Relaxed structures: Pm-3m RbHgF3(100) on P63/mmc MoTe2(0001)

5 cells of RbHgF3(100) on 9 of MoTe2(0001), with [011] along [1-100]; the film is strained by −0.4% and −4.1% in the plane and +2.2% along its normal. The learned potential PET-MAD placed the film on the substrate, for up to three pairs of terminations. DFT then relaxed up to 6 Å on each side of the interface, with the rest of the substrate held and the rest of the film rigid, and the same atoms of each slab alone.

The interface (75 F, 25 Hg, 36 Mo, 25 Rb and 72 Te atoms), relaxed in r2SCAN+rVV10:
233
Lattice="0 6.1415 0 -15.9562 -3.0708 0 0 0 61.44" pbc="T T F"
Te -14.188 -2.047 6.51
Te -10.642 -2.047 6.51
Te -12.415 1.024 6.51
Te -8.87 1.024 6.51
Te -5.324 1.024 6.51
Te -1.778 1.024 6.51
Te -7.097 4.094 6.51
Te -3.551 4.094 6.51
Te -0.005 4.094 6.51
Mo -12.417 -1.023 8.299
Mo -8.871 -1.023 8.299
Mo -5.326 -1.023 8.299
Mo -14.19 2.048 8.299
Mo -10.644 2.048 8.299
Mo -7.099 2.048 8.299
Mo -3.553 2.048 8.299
Mo -0.007 2.048 8.299
Mo -1.78 5.119 8.299
Te -14.189 -2.047 10.093
Te -10.643 -2.047 10.093
Te -12.416 1.023 10.093
Te -8.87 1.024 10.093
Te -5.325 1.024 10.093
Te -1.779 1.024 10.093
Te -7.098 4.094 10.093
Te -3.552 4.094 10.093
Te -0.006 4.094 10.093
Te -12.41 -1.024 13.571
Te -8.865 -1.024 13.571
Te -5.319 -1.024 13.571
Te -14.183 2.047 13.571
Te -10.638 2.047 13.571
Te -7.092 2.047 13.571
Te -3.546 2.047 13.571
Te 0 2.047 13.571
Te -1.773 5.118 13.571
Mo -14.183 -2.047 15.366
Mo -10.638 -2.047 15.366
Mo -12.41 1.024 15.366
Mo -8.865 1.024 15.366
Mo -5.319 1.024 15.366
Mo -1.773 1.024 15.366
Mo -7.092 4.094 15.366
Mo -3.546 4.094 15.366
Mo 0 4.094 15.366
Te -12.41 -1.024 17.162
Te -8.865 -1.024 17.162
Te -5.319 -1.024 17.162
Te -14.183 2.047 17.162
Te -10.638 2.047 17.162
Te -7.092 2.047 17.162
Te -3.546 2.047 17.162
Te 0 2.047 17.162
Te -1.773 5.118 17.162
Te -14.183 -2.047 20.691
Te -10.638 -2.047 20.691
Te -12.41 1.024 20.691
Te -8.865 1.024 20.691
Te -5.319 1.024 20.691
Te -1.773 1.024 20.691
Te -7.092 4.094 20.691
Te -3.546 4.094 20.691
Te 0 4.094 20.691
Mo -12.41 -1.024 22.486
Mo -8.865 -1.024 22.486
Mo -5.319 -1.024 22.486
Mo -14.183 2.047 22.486
Mo -10.638 2.047 22.486
Mo -7.092 2.047 22.486
Mo -3.546 2.047 22.486
Mo 0 2.047 22.486
Mo -1.773 5.118 22.486
Te -14.183 -2.047 24.282
Te -10.638 -2.047 24.282
Te -12.41 1.024 24.282
Te -8.865 1.024 24.282
Te -5.319 1.024 24.282
Te -1.773 1.024 24.282
Te -7.092 4.094 24.282
Te -3.546 4.094 24.282
Te 0 4.094 24.282
Te -15.93 -1.041 27.785
Te -12.371 -1.036 27.786
Te -8.838 -1.034 27.779
Te -14.148 2.036 27.802
Te -10.605 2.035 27.767
Te -7.066 2.035 27.792
Te -3.509 2.029 27.773
Te -5.279 5.102 27.787
Te -1.741 5.099 27.766
Mo -14.148 -2.04 29.582
Mo -15.951 1.008 29.576
Mo -12.345 1.011 29.58
Mo -8.86 1.011 29.577
Mo -5.27 1.015 29.573
Mo -1.752 0.988 29.574
Mo -10.598 4.063 29.576
Mo -7.068 4.094 29.575
Mo -3.49 4.071 29.574
Te -14.148 2.035 31.316
Te -7.071 2.037 31.33
Te -5.264 5.105 31.341
Te -15.948 -1.038 31.358
Te -12.356 -1.033 31.368
Te -8.837 -1.032 31.369
Te -10.604 2.035 31.408
Te -3.51 2.029 31.375
Te -1.738 5.095 31.397
F -2.562 0.433 34.008
F -9.022 0.53 34.114
F -3.163 3.514 34.082
F -9.468 3.562 34.082
Hg -10.817 -0.785 34.155
Hg -4.457 -0.784 34.221
Hg -14.053 2.334 34.183
Hg -7.601 2.309 34.214
Hg -1.296 2.28 34.178
F -12.371 0.805 34.281
F -15.831 0.917 34.271
F -12.451 -2.266 34.55
F -15.531 -2.167 34.626
F -5.874 0.897 34.584
F -6.179 3.965 34.717
F -10.684 -0.698 36.431
F -14.011 2.15 36.437
F -7.954 2.259 36.445
F -1.491 2.373 36.437
Rb -13.968 -0.733 36.506
Rb -7.745 -0.705 36.538
F -4.09 -0.72 36.45
Rb -10.863 2.306 36.462
Rb -1.213 5.403 36.501
Rb -4.398 2.357 36.556
F -15.617 -2.275 38.735
F -12.425 -2.275 38.735
Hg -10.83 -0.74 38.735
Hg -4.447 -0.74 38.735
F -15.617 0.795 38.735
F -12.425 0.795 38.735
F -9.234 0.795 38.735
F -6.043 0.795 38.735
F -2.852 0.795 38.735
Hg -14.021 2.331 38.735
Hg -7.638 2.331 38.735
Hg -1.256 2.331 38.735
F -9.234 3.866 38.735
F -6.043 3.866 38.735
F -2.852 3.866 38.735
Rb -14.021 -0.74 41.05
F -10.83 -0.74 41.05
Rb -7.638 -0.74 41.05
F -4.447 -0.74 41.05
F -14.021 2.331 41.05
Rb -10.83 2.331 41.05
F -7.638 2.331 41.05
Rb -4.447 2.331 41.05
F -1.256 2.331 41.05
Rb -1.256 5.402 41.05
F -15.617 -2.275 43.365
F -12.425 -2.275 43.365
Hg -10.83 -0.74 43.365
Hg -4.447 -0.74 43.365
F -15.617 0.795 43.365
F -12.425 0.795 43.365
F -9.234 0.795 43.365
F -6.043 0.795 43.365
F -2.852 0.795 43.365
Hg -14.021 2.331 43.365
Hg -7.638 2.331 43.365
Hg -1.256 2.331 43.365
F -9.234 3.866 43.365
F -6.043 3.866 43.365
F -2.852 3.866 43.365
Rb -14.021 -0.74 45.68
F -10.83 -0.74 45.68
Rb -7.638 -0.74 45.68
F -4.447 -0.74 45.68
F -14.021 2.331 45.68
Rb -10.83 2.331 45.68
F -7.638 2.331 45.68
Rb -4.447 2.331 45.68
F -1.256 2.331 45.68
Rb -1.256 5.402 45.68
F -15.617 -2.275 47.995
F -12.425 -2.275 47.995
Hg -10.83 -0.74 47.995
Hg -4.447 -0.74 47.995
F -15.617 0.795 47.995
F -12.425 0.795 47.995
F -9.234 0.795 47.995
F -6.043 0.795 47.995
F -2.852 0.795 47.995
Hg -14.021 2.331 47.995
Hg -7.638 2.331 47.995
Hg -1.256 2.331 47.995
F -9.234 3.866 47.995
F -6.043 3.866 47.995
F -2.852 3.866 47.995
Rb -14.022 -0.744 50.232
Rb -7.639 -0.744 50.232
Rb -10.831 2.327 50.232
Rb -4.448 2.327 50.232
Rb -1.257 5.398 50.232
F -10.823 -0.736 50.295
F -4.441 -0.736 50.295
F -14.014 2.335 50.295
F -7.632 2.335 50.295
F -1.25 2.335 50.295
F -15.625 -2.283 52.492
F -12.416 -2.281 52.504
F -15.608 0.79 52.504
F -12.434 0.788 52.492
F -9.225 0.79 52.504
F -6.051 0.788 52.492
F -2.843 0.79 52.504
F -9.243 3.859 52.492
F -6.034 3.861 52.504
F -2.86 3.859 52.492
Hg -10.83 -0.736 52.614
Hg -4.448 -0.736 52.614
Hg -14.022 2.335 52.614
Hg -7.639 2.335 52.614
Hg -1.257 2.335 52.614
Rb -14.022 -0.739 54.517
Rb -7.639 -0.739 54.517
Rb -10.83 2.332 54.517
Rb -4.448 2.332 54.517
Rb -1.257 5.403 54.517
F -10.841 -0.734 54.884
F -4.459 -0.734 54.884
F -14.033 2.337 54.884
F -7.65 2.337 54.884
F -1.268 2.337 54.884

The strained slab of Pm-3m RbHgF3(100) alone (75 F, 25 Hg and 25 Rb atoms), relaxed in r2SCAN+rVV10:
125
Lattice="0 6.1415 0 -15.9562 -3.0708 0 0 0 34.56" pbc="T T F"
F -6.044 3.888 6.71
F -9.055 4.315 7.04
F -15.475 -1.781 7.132
Hg -10.794 -0.743 7.116
F -15.767 1.304 7.125
Hg -14.01 2.324 7.098
Hg -1.274 2.319 7.112
F -12.254 3.346 7.117
F -3.002 3.411 7.102
Hg -4.497 -0.836 7.172
F -12.552 0.29 7.191
Hg -7.594 2.431 7.18
F -2.819 0.413 7.431
F -9.281 1.166 7.432
F -6.039 0.821 7.571
Rb -14.026 -0.753 9.531
F -10.839 -0.827 9.454
Rb -7.675 -0.645 9.516
Rb -4.4 2.229 9.524
F -14.024 2.333 9.453
Rb -10.857 2.332 9.549
F -1.197 2.365 9.455
F -7.602 2.639 9.461
F -4.512 5.094 9.46
Rb -1.226 5.375 9.543
F -15.614 -2.287 11.757
F -12.423 -2.287 11.757
Hg -10.827 -0.751 11.757
Hg -4.444 -0.751 11.757
F -15.614 0.784 11.757
F -12.423 0.784 11.757
F -9.231 0.784 11.757
F -6.04 0.784 11.757
F -2.849 0.784 11.757
Hg -14.018 2.32 11.757
Hg -7.636 2.32 11.757
Hg -1.253 2.32 11.757
F -9.231 3.855 11.757
F -6.04 3.855 11.757
F -2.849 3.855 11.757
Rb -14.018 -0.751 14.072
F -10.827 -0.751 14.072
Rb -7.636 -0.751 14.072
F -4.444 -0.751 14.072
F -14.018 2.32 14.072
Rb -10.827 2.32 14.072
F -7.636 2.32 14.072
Rb -4.444 2.32 14.072
F -1.253 2.32 14.072
Rb -1.253 5.39 14.072
F -15.614 -2.287 16.387
F -12.423 -2.287 16.387
Hg -10.827 -0.751 16.387
Hg -4.444 -0.751 16.387
F -15.614 0.784 16.387
F -12.423 0.784 16.387
F -9.231 0.784 16.387
F -6.04 0.784 16.387
F -2.849 0.784 16.387
Hg -14.018 2.32 16.387
Hg -7.636 2.32 16.387
Hg -1.253 2.32 16.387
F -9.231 3.855 16.387
F -6.04 3.855 16.387
F -2.849 3.855 16.387
Rb -14.018 -0.751 18.702
F -10.827 -0.751 18.702
Rb -7.636 -0.751 18.702
F -4.444 -0.751 18.702
F -14.018 2.32 18.702
Rb -10.827 2.32 18.702
F -7.636 2.32 18.702
Rb -4.444 2.32 18.702
F -1.253 2.32 18.702
Rb -1.253 5.39 18.702
F -15.614 -2.287 21.017
F -12.423 -2.287 21.017
Hg -10.827 -0.751 21.017
Hg -4.444 -0.751 21.017
F -15.614 0.784 21.017
F -12.423 0.784 21.017
F -9.231 0.784 21.017
F -6.04 0.784 21.017
F -2.849 0.784 21.017
Hg -14.018 2.32 21.017
Hg -7.636 2.32 21.017
Hg -1.253 2.32 21.017
F -9.231 3.855 21.017
F -6.04 3.855 21.017
F -2.849 3.855 21.017
Rb -14.019 -0.755 23.253
Rb -7.637 -0.755 23.253
F -10.82 -0.747 23.317
F -4.438 -0.747 23.317
F -14.012 2.323 23.317
Rb -10.828 2.315 23.253
F -7.629 2.323 23.317
Rb -4.445 2.315 23.253
F -1.247 2.323 23.317
Rb -1.254 5.386 23.253
F -15.622 -2.294 25.514
F -12.414 -2.292 25.526
F -15.605 0.779 25.526
F -12.431 0.776 25.514
F -9.222 0.779 25.526
F -6.049 0.776 25.514
F -2.84 0.779 25.526
F -9.24 3.847 25.514
F -6.031 3.849 25.526
F -2.857 3.847 25.514
Hg -10.827 -0.747 25.636
Hg -4.445 -0.747 25.636
Hg -14.019 2.324 25.636
Hg -7.636 2.324 25.636
Hg -1.254 2.324 25.636
Rb -14.019 -0.75 27.539
Rb -7.636 -0.75 27.539
Rb -10.828 2.321 27.539
Rb -4.445 2.321 27.539
Rb -1.254 5.392 27.539
F -10.838 -0.745 27.906
F -4.456 -0.745 27.906
F -14.03 2.326 27.906
F -7.647 2.325 27.906
F -1.265 2.326 27.906

The interface (75 F, 25 Hg, 36 Mo, 25 Rb and 72 Te atoms), relaxed in r2SCAN+rVV10:
233
Lattice="0 6.1415 0 -15.9562 -3.0708 0 0 0 64" pbc="T T F"
Te -14.188 -2.047 7.734
Te -10.642 -2.047 7.734
Te -12.415 1.024 7.734
Te -8.87 1.024 7.734
Te -5.324 1.024 7.734
Te -1.778 1.024 7.734
Te -7.097 4.094 7.734
Te -3.551 4.094 7.734
Te -0.005 4.094 7.734
Mo -12.417 -1.023 9.524
Mo -8.871 -1.023 9.524
Mo -5.326 -1.023 9.524
Mo -14.19 2.048 9.524
Mo -10.644 2.048 9.524
Mo -7.099 2.048 9.524
Mo -3.553 2.048 9.524
Mo -0.007 2.048 9.524
Mo -1.78 5.119 9.524
Te -14.189 -2.047 11.318
Te -10.643 -2.047 11.318
Te -12.416 1.023 11.318
Te -8.87 1.024 11.318
Te -5.325 1.024 11.318
Te -1.779 1.024 11.318
Te -7.098 4.094 11.318
Te -3.552 4.094 11.318
Te -0.006 4.094 11.318
Te -12.41 -1.024 14.796
Te -8.865 -1.024 14.796
Te -5.319 -1.024 14.796
Te -14.183 2.047 14.796
Te -10.638 2.047 14.796
Te -7.092 2.047 14.796
Te -3.546 2.047 14.796
Te 0 2.047 14.796
Te -1.773 5.118 14.796
Mo -14.183 -2.047 16.591
Mo -10.638 -2.047 16.591
Mo -12.41 1.024 16.591
Mo -8.865 1.024 16.591
Mo -5.319 1.024 16.591
Mo -1.773 1.024 16.591
Mo -7.092 4.094 16.591
Mo -3.546 4.094 16.591
Mo 0 4.094 16.591
Te -12.41 -1.024 18.386
Te -8.865 -1.024 18.386
Te -5.319 -1.024 18.386
Te -14.183 2.047 18.386
Te -10.638 2.047 18.386
Te -7.092 2.047 18.386
Te -3.546 2.047 18.386
Te 0 2.047 18.386
Te -1.773 5.118 18.386
Te -14.183 -2.047 21.915
Te -10.638 -2.047 21.915
Te -12.41 1.024 21.915
Te -8.865 1.024 21.915
Te -5.319 1.024 21.915
Te -1.773 1.024 21.915
Te -7.092 4.094 21.915
Te -3.546 4.094 21.915
Te 0 4.094 21.915
Mo -12.41 -1.024 23.71
Mo -8.865 -1.024 23.71
Mo -5.319 -1.024 23.71
Mo -14.183 2.047 23.71
Mo -10.638 2.047 23.71
Mo -7.092 2.047 23.71
Mo -3.546 2.047 23.71
Mo 0 2.047 23.71
Mo -1.773 5.118 23.71
Te -14.183 -2.047 25.506
Te -10.638 -2.047 25.506
Te -12.41 1.024 25.506
Te -8.865 1.024 25.506
Te -5.319 1.024 25.506
Te -1.773 1.024 25.506
Te -7.092 4.094 25.506
Te -3.546 4.094 25.506
Te 0 4.094 25.506
Te -15.929 -1.027 28.971
Te -12.385 -1.027 28.964
Te -8.834 -1.027 28.956
Te -14.153 2.045 28.968
Te -10.609 2.045 28.955
Te -7.055 2.043 28.954
Te -3.51 2.043 28.969
Te -5.278 5.114 28.965
Te -1.735 5.115 28.971
Mo -8.831 1.026 30.745
Mo -7.059 4.087 30.747
Mo -14.156 -2.05 30.762
Mo -15.919 1.018 30.765
Mo -12.376 1.022 30.755
Mo -5.288 1.023 30.757
Mo -1.742 1.019 30.767
Mo -10.607 4.09 30.75
Mo -3.504 4.088 30.761
Te -12.377 -1.033 32.545
Te -8.83 -1.013 32.529
Te -10.598 2.044 32.543
Te -7.068 2.047 32.545
Te -5.285 5.103 32.538
Te -15.929 -1.022 32.562
Te -14.145 2.04 32.551
Te -3.517 2.038 32.556
Te -1.729 5.118 32.558
F -2.994 0.345 35.556
F -14.852 0.61 35.571
F -8.733 0.562 35.584
F -12.058 3.484 35.603
F -5.753 3.491 35.623
Rb -8.92 3.439 35.792
Rb -5.757 0.472 35.854
Rb -12.097 0.614 35.921
Rb -2.729 3.669 35.929
Rb -15.047 -2.68 35.96
F -0.916 1.984 37.262
Hg -15.288 0.448 37.785
Hg -8.83 0.441 37.831
Hg -2.593 0.542 37.775
F -0.969 5.086 37.775
F -10.829 -0.638 37.928
F -10.164 2.291 37.919
Hg -5.773 3.54 37.864
Hg -12.012 3.577 37.855
F -7.793 4.56 37.931
F -4.442 -0.746 38.035
F -13.872 -1.288 38.113
F -6.864 1.54 38.069
F -13.533 1.876 38.09
F -3.798 2.43 38.132
F -15.503 0.443 40.074
F -8.912 0.452 40.107
F -2.33 0.5 40.07
F -11.928 3.526 40.123
F -5.801 3.623 40.127
Rb -15.297 -2.649 40.16
Rb -12.053 0.485 40.195
Rb -2.465 3.632 40.223
Rb -5.661 0.481 40.295
Rb -8.909 3.51 40.258
F -13.668 -1.057 42.403
F -10.477 -1.057 42.403
F -7.285 -1.057 42.403
Hg -15.264 0.479 42.403
Hg -8.881 0.479 42.403
Hg -2.499 0.479 42.403
F -13.668 2.014 42.403
F -10.477 2.014 42.403
F -7.285 2.014 42.403
F -4.094 2.014 42.403
F -0.903 2.014 42.403
Hg -12.072 3.549 42.403
Hg -5.69 3.549 42.403
F -4.094 5.085 42.403
F -0.903 5.085 42.403
Rb -15.264 -2.592 44.717
F -15.264 0.479 44.717
Rb -12.072 0.479 44.717
F -8.881 0.479 44.717
Rb -5.69 0.479 44.717
F -2.499 0.479 44.717
F -12.072 3.549 44.717
Rb -8.881 3.549 44.717
F -5.69 3.549 44.717
Rb -2.499 3.549 44.717
F -13.668 -1.057 47.032
F -10.477 -1.057 47.032
F -7.285 -1.057 47.032
Hg -15.264 0.479 47.032
Hg -8.881 0.479 47.032
Hg -2.499 0.479 47.032
F -13.668 2.014 47.032
F -10.477 2.014 47.032
F -7.285 2.014 47.032
F -4.094 2.014 47.032
F -0.903 2.014 47.032
Hg -12.072 3.549 47.032
Hg -5.69 3.549 47.032
F -4.094 5.085 47.032
F -0.903 5.085 47.032
Rb -15.264 -2.592 49.347
F -15.264 0.479 49.347
Rb -12.072 0.479 49.347
F -8.881 0.479 49.347
Rb -5.69 0.479 49.347
F -2.499 0.479 49.347
F -12.072 3.549 49.347
Rb -8.881 3.549 49.347
F -5.69 3.549 49.347
Rb -2.499 3.549 49.347
F -13.668 -1.057 51.662
F -10.477 -1.057 51.662
F -7.285 -1.057 51.662
Hg -15.264 0.479 51.662
Hg -8.881 0.479 51.662
Hg -2.499 0.479 51.662
F -13.668 2.014 51.662
F -10.477 2.014 51.662
F -7.285 2.014 51.662
F -4.094 2.014 51.662
F -0.903 2.014 51.662
Hg -12.072 3.549 51.662
Hg -5.69 3.549 51.662
F -4.094 5.085 51.662
F -0.903 5.085 51.662
Rb -15.263 -2.596 53.996
F -15.262 0.476 53.955
Rb -12.072 0.475 53.996
F -8.88 0.476 53.955
Rb -5.689 0.475 53.996
F -2.498 0.476 53.955
F -12.071 3.547 53.955
Rb -8.88 3.545 53.996
F -5.689 3.547 53.955
Rb -2.498 3.545 53.996
F -13.664 -1.055 56.199
F -10.475 -1.059 56.197
F -7.282 -1.055 56.199
F -13.666 2.011 56.197
F -10.473 2.016 56.199
F -7.284 2.011 56.197
F -4.091 2.016 56.199
F -0.901 2.011 56.197
F -4.093 5.082 56.197
F -0.899 5.086 56.199
Hg -15.265 0.477 56.282
Hg -8.882 0.477 56.282
Hg -2.5 0.477 56.282
Hg -12.074 3.548 56.282
Hg -5.691 3.548 56.282

The strained slab of Pm-3m RbHgF3(100) alone (75 F, 25 Hg and 25 Rb atoms), relaxed in r2SCAN+rVV10:
125
Lattice="0 6.1415 0 -15.9562 -3.0708 0 0 0 34.56" pbc="T T F"
F -8.853 0.461 6.927
F -14.748 0.626 6.949
F -2.989 0.318 6.951
Rb -8.855 3.503 7.002
F -5.764 3.517 6.973
F -11.952 3.573 6.986
Rb -5.756 0.317 7.112
Rb -11.978 0.595 7.194
Rb -14.977 -2.694 7.273
Rb -2.706 3.635 7.259
F -0.871 1.974 8.611
Hg -15.212 0.43 9.14
Hg -2.558 0.522 9.146
F -0.917 5.063 9.133
Hg -8.839 0.455 9.189
F -10.008 2.418 9.205
Hg -5.759 3.495 9.221
Hg -11.948 3.588 9.23
F -7.752 4.59 9.211
F -6.801 1.467 9.307
F -4.402 -0.802 9.39
F -10.88 -0.542 9.386
F -13.407 1.816 9.397
F -13.897 -1.388 9.491
F -3.761 2.421 9.499
F -15.429 0.464 11.438
F -2.303 0.483 11.436
Rb -15.296 -2.673 11.523
F -8.802 0.484 11.471
F -11.902 3.483 11.494
F -5.851 3.576 11.49
Rb -12.111 0.489 11.614
Rb -5.674 0.467 11.62
Rb -8.872 3.541 11.603
Rb -2.428 3.632 11.571
F -13.659 -1.056 13.775
F -10.468 -1.056 13.775
F -7.277 -1.056 13.775
Hg -15.255 0.479 13.775
Hg -8.872 0.479 13.775
Hg -2.49 0.479 13.775
F -13.659 2.014 13.775
F -10.468 2.014 13.775
F -7.277 2.014 13.775
F -4.085 2.014 13.775
F -0.894 2.014 13.775
Hg -12.063 3.55 13.775
Hg -5.681 3.55 13.775
F -4.085 5.085 13.775
F -0.894 5.085 13.775
Rb -15.255 -2.592 16.09
F -15.255 0.479 16.09
Rb -12.063 0.479 16.09
F -8.872 0.479 16.09
Rb -5.681 0.479 16.09
F -2.49 0.479 16.09
F -12.063 3.55 16.09
Rb -8.872 3.55 16.09
F -5.681 3.55 16.09
Rb -2.49 3.55 16.09
F -13.659 -1.056 18.404
F -10.468 -1.056 18.404
F -7.277 -1.056 18.404
Hg -15.255 0.479 18.404
Hg -8.872 0.479 18.404
Hg -2.49 0.479 18.404
F -13.659 2.014 18.404
F -10.468 2.014 18.404
F -7.277 2.014 18.404
F -4.085 2.014 18.404
F -0.894 2.014 18.404
Hg -12.063 3.55 18.404
Hg -5.681 3.55 18.404
F -4.085 5.085 18.404
F -0.894 5.085 18.404
Rb -15.255 -2.592 20.719
F -15.255 0.479 20.719
Rb -12.063 0.479 20.719
F -8.872 0.479 20.719
Rb -5.681 0.479 20.719
F -2.49 0.479 20.719
F -12.063 3.55 20.719
Rb -8.872 3.55 20.719
F -5.681 3.55 20.719
Rb -2.49 3.55 20.719
F -13.659 -1.056 23.034
F -10.468 -1.056 23.034
F -7.277 -1.056 23.034
Hg -15.255 0.479 23.034
Hg -8.872 0.479 23.034
Hg -2.49 0.479 23.034
F -13.659 2.014 23.034
F -10.468 2.014 23.034
F -7.277 2.014 23.034
F -4.085 2.014 23.034
F -0.894 2.014 23.034
Hg -12.063 3.55 23.034
Hg -5.681 3.55 23.034
F -4.085 5.085 23.034
F -0.894 5.085 23.034
F -15.254 0.477 25.327
F -8.871 0.477 25.327
F -2.489 0.477 25.327
F -12.062 3.547 25.327
F -5.68 3.547 25.327
Rb -15.254 -2.596 25.368
Rb -12.062 0.475 25.368
Rb -5.68 0.475 25.368
Rb -8.871 3.546 25.368
Rb -2.489 3.546 25.368
F -13.655 -1.055 27.572
F -10.466 -1.059 27.569
F -7.273 -1.055 27.572
F -13.657 2.012 27.569
F -10.464 2.016 27.572
F -7.275 2.012 27.569
F -4.082 2.016 27.572
F -0.892 2.012 27.569
F -4.084 5.082 27.569
F -0.89 5.087 27.572
Hg -15.256 0.477 27.654
Hg -8.873 0.477 27.654
Hg -2.491 0.477 27.654
Hg -12.065 3.548 27.654
Hg -5.682 3.548 27.654
